Relaxed structures from a DFT study of interstitial H at the P core of the 90° Shockley partial in InP (F-43m)

They can include metastable forms and reference structures, such as a clean host or a free molecule. Learned potentials proposed many of the starting structures, and made any amorphous part.

The defect in the dipole's cell (HIn288P288, net moment 1 μB), relaxed in r2SCAN:
577
Lattice="20.4103 -20.5032 0.021 22.9027 20.5032 -0.0398 0 0 16.707" pbc="T T T"
P 21.233 -17.519 0.03
In 23.63 -16.656 0.025
P 16.287 -14.071 0.025
P 23.516 -14.099 0.012
In 18.712 -13.226 0.02
P 11.419 -10.677 0.039
P 18.676 -10.668 0.012
In 13.842 -9.799 0.01
In 21.092 -9.818 0.005
In 30.677 -6.468 -0.005
In 8.953 -6.37 0.027
P 37.663 -3.896 0.013
P 8.855 -3.816 0.027
In 3.975 -2.983 0.027
P 39.72 -0.436 -0.006
In 1.161 0.433 0.046
In 8.195 0.404 0.043
P 36.893 2.981 0.008
In 17.38 3.906 -0.014
In 39.319 3.881 -0.007
P 31.89 6.346 0.034
P 17.443 6.45 -0.007
P 24.6 6.423 -0.015
In 34.312 7.241 0.013
In 19.832 7.292 -0.014
In 27.021 7.265 -0.008
P 19.839 9.845 -0.003
P 27.055 9.825 -0.005
In 15.04 10.629 0.013
In 22.237 10.694 -0.009
In 29.474 10.681 0.01
P 29.443 13.243 -0.005
P 22.186 13.252 -0.004
In 17.378 14.047 -0.006
In 24.592 14.101 -0.008
P 24.465 16.658 -0.012
In 19.622 17.505 -0.001
P 3.571 -0.444 0.095
In 31.876 3.764 0.076
P 14.997 13.18 0.058
In 33.112 -3.171 0.188
In 14.546 0.596 0.193
P 33.715 -0.675 0.663
P 35.764 -0.702 1.478
In 12.06 0.595 1.467
P 12.753 -3.721 1.934
In 12.672 -6.298 2.038
P 29.978 -0.507 1.953
P 22.938 -0.424 2.042
In 25.379 0.446 1.965
P 11.43 3.038 2.015
P 25.709 2.992 2.044
In 28.165 3.818 2.049
In 6.764 3.894 2.04
In 13.791 3.943 2.042
In 9.069 7.274 2.027
P 17.641 -17.477 2.119
In 20.062 -16.634 2.118
P 19.922 -14.083 2.107
P 27.086 -14.064 2.069
In 15.034 -13.262 2.115
In 22.33 -13.236 2.099
P 15.034 -10.685 2.106
P 22.286 -10.681 2.091
P 29.444 -10.688 2.068
In 31.855 -9.913 2.074
In 10.216 -9.766 2.127
In 17.463 -9.82 2.102
In 24.685 -9.822 2.085
P 31.828 -7.376 2.07
P 17.512 -7.255 2.102
P 24.71 -7.268 2.078
P 10.232 -7.18 2.113
In 19.938 -6.401 2.089
In 27.109 -6.429 2.07
P 27.203 -3.871 2.053
P 5.23 -3.821 2.126
P 20.09 -3.841 2.089
In 36.453 -3.181 2.125
In 29.597 -3.052 2.061
In 22.512 -2.965 2.064
In 15.277 -2.926 2.059
P 15.906 -0.441 2.113
In 18.275 0.431 2.099
In 40.889 0.492 2.054
P 4.401 2.974 2.088
P 18.509 2.988 2.074
In 35.541 3.693 2.091
In 20.899 3.862 2.072
P 35.517 6.295 2.097
P 21.004 6.42 2.077
P 28.245 6.387 2.071
P 13.845 6.477 2.073
In 30.678 7.236 2.121
In 16.248 7.268 2.081
In 23.406 7.283 2.077
P 16.245 9.815 2.098
P 23.437 9.842 2.082
P 30.708 9.816 2.097
In 18.632 10.676 2.086
In 25.849 10.696 2.084
P 18.578 13.234 2.09
P 25.815 13.257 2.084
In 20.971 14.087 2.084
In 28.233 14.123 2.088
P 20.838 16.649 2.078
In 23.231 17.511 2.071
P 22.863 20.062 2.072
In 34.207 -6.559 2.193
In 7.654 -2.918 2.154
In 4.812 0.431 2.157
P 33.038 2.845 2.218
P 34.104 -4.017 2.345
P 7.259 -0.379 2.266
H 35.584 0.111 2.632
In 32.283 0.385 2.555
P 12.324 -0.421 3.857
In 28.805 0.422 4.011
P 30.62 -4.082 4.131
In 26.071 -2.988 4.139
In 11.647 -2.884 4.094
P 26.423 -0.441 4.109
P 14.927 2.974 4.115
In 10.273 3.936 4.115
In 24.506 3.858 4.139
P 10.262 6.478 4.117
P 21.237 -17.516 4.209
In 23.64 -16.66 4.201
P 16.295 -14.064 4.205
P 23.511 -14.107 4.189
In 25.907 -13.254 4.175
In 18.721 -13.226 4.196
P 11.422 -10.685 4.206
P 18.681 -10.672 4.187
P 25.851 -10.702 4.172
In 28.248 -9.879 4.161
In 13.833 -9.766 4.185
In 21.095 -9.823 4.18
P 21.134 -7.267 4.173
P 28.237 -7.338 4.16
P 13.858 -7.184 4.16
In 30.65 -6.606 4.167
In 16.308 -6.363 4.187
In 23.537 -6.401 4.163
In 9.033 -6.24 4.205
P 37.69 -3.865 4.218
P 16.427 -3.8 4.189
P 23.669 -3.845 4.152
P 9.071 -3.636 4.212
In 3.946 -2.992 4.202
In 18.892 -2.961 4.171
P 3.554 -0.448 4.192
P 19.357 -0.43 4.226
P 39.764 -0.445 4.151
In 1.155 0.439 4.178
In 14.719 0.402 4.191
In 21.784 0.442 4.161
P 29.356 2.939 4.159
P 22.088 2.993 4.152
P 36.901 3.017 4.197
P 7.883 3.102 4.15
In 17.314 3.836 4.154
In 39.348 3.9 4.168
P 31.88 6.344 4.228
P 17.41 6.396 4.169
P 24.618 6.42 4.155
In 34.31 7.232 4.181
In 12.658 7.287 4.161
In 19.802 7.261 4.164
In 27.038 7.278 4.157
P 12.643 9.826 4.161
P 19.824 9.82 4.172
P 27.082 9.847 4.165
In 15.051 10.619 4.194
In 22.222 10.681 4.17
In 29.505 10.728 4.178
P 15.021 13.161 4.238
P 22.173 13.24 4.173
P 29.513 13.309 4.169
In 17.385 14.062 4.184
In 24.578 14.091 4.169
P 24.442 16.648 4.163
In 19.658 17.484 4.179
In 31.85 3.765 4.297
In 32.906 -3.138 4.443
In 8.376 0.586 4.393
In 37.534 0.615 4.585
P 32.236 -0.64 5.017
In 10.858 0.588 5.66
P 30.173 -0.649 5.894
P 27.168 -3.901 6.235
P 20.095 -3.846 6.249
In 29.561 -3.14 6.203
In 22.516 -2.974 6.245
P 36.087 -0.499 6.24
P 22.938 -0.435 6.247
In 25.34 0.462 6.225
P 11.439 3.038 6.179
P 18.486 2.981 6.246
P 25.691 3.004 6.237
In 20.89 3.846 6.237
In 13.828 3.859 6.219
In 28.132 3.853 6.225
P 13.84 6.416 6.231
P 21 6.408 6.248
In 9.071 7.271 6.217
In 23.405 7.269 6.243
P 17.619 -17.513 6.305
In 20.04 -16.652 6.3
P 19.91 -14.097 6.289
P 27.086 -14.07 6.277
In 15.076 -13.212 6.3
In 22.32 -13.248 6.279
P 22.276 -10.691 6.271
P 29.449 -10.686 6.252
P 15.053 -10.649 6.272
In 31.853 -9.883 6.274
In 10.219 -9.771 6.293
In 17.48 -9.809 6.275
In 24.675 -9.831 6.257
P 17.525 -7.251 6.261
P 24.696 -7.278 6.254
P 31.839 -7.345 6.278
P 10.232 -7.184 6.29
In 27.098 -6.455 6.25
In 34.228 -6.527 6.343
In 19.948 -6.4 6.26
In 12.671 -6.3 6.272
P 5.207 -3.849 6.279
P 12.741 -3.717 6.275
In 36.498 -3.048 6.313
In 7.619 -2.925 6.276
In 15.246 -2.91 6.301
P 7.004 -0.437 6.323
In 4.639 0.423 6.315
In 18.118 0.436 6.3
In 40.936 0.445 6.284
P 4.389 2.98 6.276
In 6.764 3.884 6.266
In 35.641 3.858 6.33
P 28.235 6.412 6.253
P 35.561 6.414 6.275
In 16.232 7.252 6.259
In 30.668 7.259 6.299
P 16.241 9.803 6.282
P 23.434 9.829 6.254
P 30.703 9.833 6.272
In 18.629 10.667 6.26
In 25.846 10.68 6.253
P 18.582 13.225 6.269
P 25.805 13.24 6.253
In 20.973 14.088 6.266
In 28.22 14.101 6.251
P 20.844 16.648 6.274
In 23.238 17.512 6.259
P 22.929 20.069 6.252
P 34.176 -3.986 6.438
P 15.659 -0.374 6.415
P 33.214 2.969 6.392
In 33.719 0.479 6.777
P 10.581 -0.438 8.033
In 29.116 0.428 8.142
P 26.626 -0.435 8.229
In 25.899 -13.207 8.35
P 25.866 -10.66 8.347
In 28.27 -9.835 8.338
P 28.28 -7.285 8.339
P 13.892 -7.228 8.337
In 23.538 -6.399 8.345
P 30.726 -3.911 8.324
P 16.479 -3.84 8.345
P 23.68 -3.838 8.335
In 18.922 -2.982 8.345
In 26.086 -2.962 8.32
In 11.272 -2.906 8.267
P 19.359 -0.449 8.337
P 39.733 -0.443 8.341
In 21.76 0.447 8.317
P 7.939 2.978 8.331
P 22.072 2.995 8.33
P 29.396 2.97 8.286
P 15.007 3.108 8.331
In 10.299 3.891 8.278
In 17.38 3.905 8.339
In 24.49 3.867 8.324
P 10.258 6.439 8.298
P 17.444 6.449 8.346
P 24.6 6.422 8.339
In 12.659 7.247 8.318
In 19.832 7.292 8.338
In 27.022 7.264 8.345
P 12.649 9.789 8.326
P 19.839 9.845 8.348
P 27.055 9.825 8.349
In 22.238 10.692 8.345
P 29.442 13.243 8.349
In 24.593 14.099 8.346
P 24.467 16.655 8.344
P 21.231 -17.521 8.389
In 23.627 -16.657 8.381
P 16.284 -14.093 8.386
P 23.515 -14.1 8.368
In 18.704 -13.236 8.38
P 11.418 -10.668 8.389
P 18.674 -10.676 8.368
In 13.842 -9.796 8.368
In 21.089 -9.822 8.36
P 21.13 -7.262 8.354
In 30.679 -6.463 8.355
In 8.952 -6.369 8.38
In 16.331 -6.392 8.355
P 37.682 -3.902 8.391
P 8.854 -3.815 8.38
In 3.977 -2.985 8.381
P 3.575 -0.445 8.448
In 1.166 0.433 8.413
In 8.194 0.403 8.397
In 37.303 0.366 8.355
P 36.885 2.928 8.38
In 31.872 3.784 8.446
In 39.294 3.85 8.366
P 31.885 6.362 8.387
In 34.309 7.252 8.371
In 15.04 10.633 8.37
In 29.474 10.681 8.363
P 15 13.181 8.418
P 22.187 13.249 8.352
In 17.379 14.051 8.36
In 19.633 17.506 8.361
In 14.546 0.596 8.546
In 33.102 -3.071 8.56
P 33.799 -0.653 9.078
In 12.06 0.595 9.82
P 12.752 -3.719 10.288
P 29.975 -0.504 10.323
P 35.95 -0.537 10.289
In 25.382 0.444 10.32
P 27.087 -14.063 10.423
P 22.283 -10.686 10.445
P 29.449 -10.684 10.421
In 31.86 -9.903 10.428
In 24.682 -9.825 10.439
P 31.844 -7.367 10.423
P 24.708 -7.27 10.432
In 19.938 -6.402 10.443
In 27.107 -6.429 10.423
In 12.671 -6.296 10.392
P 27.201 -3.872 10.408
P 20.089 -3.842 10.443
In 22.511 -2.965 10.419
In 29.595 -3.047 10.407
In 15.277 -2.926 10.412
P 22.939 -0.425 10.396
In 40.872 0.44 10.448
P 4.401 2.974 10.443
P 11.43 3.038 10.368
P 18.509 2.987 10.427
P 25.709 2.992 10.398
In 28.165 3.818 10.403
In 6.764 3.894 10.394
In 13.791 3.942 10.396
In 20.9 3.862 10.425
P 35.51 6.306 10.442
P 21.005 6.42 10.43
P 28.245 6.387 10.425
P 13.845 6.475 10.426
In 9.07 7.277 10.38
In 16.248 7.266 10.434
In 23.406 7.282 10.43
P 23.437 9.841 10.437
In 18.633 10.672 10.44
In 25.849 10.696 10.438
P 18.582 13.225 10.447
P 25.814 13.257 10.439
In 20.97 14.089 10.44
In 28.232 14.122 10.443
P 20.843 16.643 10.439
In 23.231 17.509 10.428
P 22.867 20.056 10.429
P 17.631 -17.512 10.479
In 20.039 -16.649 10.476
P 19.917 -14.095 10.463
In 15.028 -13.268 10.473
In 22.323 -13.242 10.454
P 15.036 -10.688 10.459
In 10.215 -9.762 10.48
In 17.462 -9.822 10.457
P 17.512 -7.256 10.456
P 10.231 -7.177 10.467
In 34.218 -6.513 10.545
P 5.229 -3.821 10.482
In 36.498 -3.027 10.477
In 7.652 -2.919 10.509
P 15.906 -0.44 10.466
In 4.809 0.43 10.515
In 18.276 0.431 10.452
In 35.555 3.699 10.468
In 30.677 7.24 10.48
P 16.246 9.811 10.451
P 30.707 9.82 10.453
P 7.257 -0.38 10.62
P 33.035 2.863 10.569
P 34.16 -3.98 10.672
In 32.31 0.382 10.855
P 12.324 -0.421 12.21
In 11.646 -2.884 12.448
In 28.802 0.426 12.368
In 37.225 0.42 12.352
P 23.51 -14.109 12.542
In 25.905 -13.255 12.528
In 18.705 -13.239 12.547
P 18.678 -10.682 12.539
P 25.851 -10.703 12.524
In 28.248 -9.879 12.513
In 13.833 -9.765 12.536
In 21.091 -9.828 12.532
P 21.132 -7.271 12.526
P 28.239 -7.338 12.511
P 13.859 -7.182 12.512
In 30.651 -6.604 12.512
In 16.308 -6.362 12.539
In 23.535 -6.403 12.516
P 30.628 -4.082 12.473
P 16.427 -3.8 12.543
P 23.668 -3.847 12.507
In 18.892 -2.961 12.525
In 26.07 -2.988 12.493
P 3.549 -0.449 12.55
P 26.42 -0.441 12.467
P 39.687 -0.434 12.518
In 1.145 0.431 12.542
In 14.719 0.401 12.544
In 21.784 0.442 12.513
P 29.353 2.942 12.515
P 14.927 2.974 12.469
P 22.087 2.993 12.506
P 36.877 2.969 12.54
P 7.883 3.101 12.503
In 17.314 3.835 12.507
In 39.298 3.849 12.518
In 10.273 3.936 12.468
In 24.506 3.858 12.492
P 17.41 6.395 12.522
P 24.618 6.421 12.51
P 10.261 6.477 12.47
In 34.31 7.237 12.526
In 12.658 7.286 12.514
In 19.803 7.259 12.518
In 27.038 7.278 12.511
P 12.643 9.825 12.514
P 19.825 9.817 12.526
P 27.082 9.847 12.52
In 15.05 10.619 12.544
In 22.221 10.682 12.525
In 29.505 10.729 12.534
P 22.172 13.24 12.53
P 29.512 13.309 12.525
In 17.387 14.068 12.535
In 24.576 14.093 12.524
P 24.439 16.648 12.523
In 19.651 17.528 12.522
P 21.234 -17.521 12.562
In 23.635 -16.663 12.554
P 16.288 -14.096 12.553
P 11.421 -10.68 12.559
In 9.033 -6.241 12.56
P 37.702 -3.883 12.552
P 9.07 -3.636 12.566
In 3.942 -2.992 12.559
P 19.356 -0.43 12.579
In 31.85 3.761 12.643
P 31.881 6.344 12.586
P 15.025 13.157 12.581
In 32.923 -3.14 12.748
In 8.375 0.585 12.747
P 32.234 -0.649 13.341
In 10.858 0.587 14.013
P 30.183 -0.644 14.246
In 29.569 -3.134 14.537
P 36.153 -0.474 14.479
P 11.439 3.037 14.532
In 20.033 -16.654 14.648
P 19.91 -14.098 14.639
P 27.086 -14.07 14.63
In 15.075 -13.214 14.634
In 22.319 -13.248 14.63
P 22.276 -10.69 14.624
P 29.449 -10.686 14.604
P 15.053 -10.65 14.621
In 31.853 -9.884 14.625
In 10.22 -9.774 14.648
In 17.479 -9.809 14.624
In 24.675 -9.83 14.609
P 17.525 -7.252 14.613
P 24.698 -7.277 14.607
P 31.839 -7.344 14.626
P 10.233 -7.186 14.645
In 27.1 -6.454 14.599
In 19.948 -6.401 14.613
In 12.671 -6.301 14.625
P 27.176 -3.9 14.587
P 5.207 -3.849 14.634
P 20.094 -3.846 14.602
P 12.741 -3.717 14.629
In 22.515 -2.974 14.598
In 36.498 -3.027 14.616
In 7.618 -2.925 14.631
P 22.934 -0.435 14.602
In 40.885 0.44 14.592
In 25.334 0.463 14.577
P 4.389 2.98 14.627
P 18.486 2.982 14.6
P 25.689 3.005 14.592
In 20.89 3.846 14.591
In 6.764 3.884 14.618
In 13.828 3.858 14.573
In 28.13 3.856 14.576
In 35.644 3.86 14.626
P 13.84 6.415 14.584
P 21 6.408 14.603
P 28.236 6.415 14.608
P 35.559 6.416 14.623
In 9.07 7.271 14.57
In 16.232 7.251 14.612
In 23.404 7.269 14.596
P 16.24 9.802 14.633
P 23.434 9.829 14.608
P 30.704 9.832 14.628
In 18.629 10.665 14.614
In 25.846 10.68 14.608
P 18.583 13.22 14.619
P 25.804 13.24 14.608
In 20.969 14.097 14.618
In 28.22 14.102 14.605
P 20.834 16.655 14.62
In 23.228 17.52 14.614
P 22.9 20.073 14.611
P 17.617 -17.512 14.653
In 34.232 -6.537 14.68
In 15.245 -2.91 14.654
P 7.004 -0.437 14.678
In 4.638 0.422 14.669
In 18.117 0.436 14.654
P 33.225 2.945 14.739
In 30.67 7.257 14.653
P 34.185 -3.995 14.759
P 15.659 -0.374 14.768
In 33.822 0.456 14.991
P 10.582 -0.439 16.387
In 29.107 0.431 16.481
In 37.356 0.48 16.484
In 11.273 -2.906 16.621
P 26.622 -0.434 16.581
P 29.396 2.97 16.639
In 10.299 3.891 16.631
In 25.899 -13.206 16.702
P 25.866 -10.659 16.699
In 28.27 -9.836 16.69
P 21.132 -7.259 16.707
P 28.279 -7.284 16.691
P 13.891 -7.231 16.69
In 16.33 -6.394 16.707
In 23.54 -6.398 16.697
P 30.717 -3.909 16.673
P 16.479 -3.841 16.699
P 23.683 -3.837 16.687
In 18.921 -2.982 16.698
In 26.09 -2.963 16.669
P 19.357 -0.449 16.691
In 21.757 0.447 16.671
P 7.939 2.978 16.684
P 22.071 2.995 16.685
P 15.007 3.108 16.685
In 24.488 3.868 16.678
P 10.258 6.438 16.651
In 12.659 7.246 16.67
P 12.648 9.789 16.678
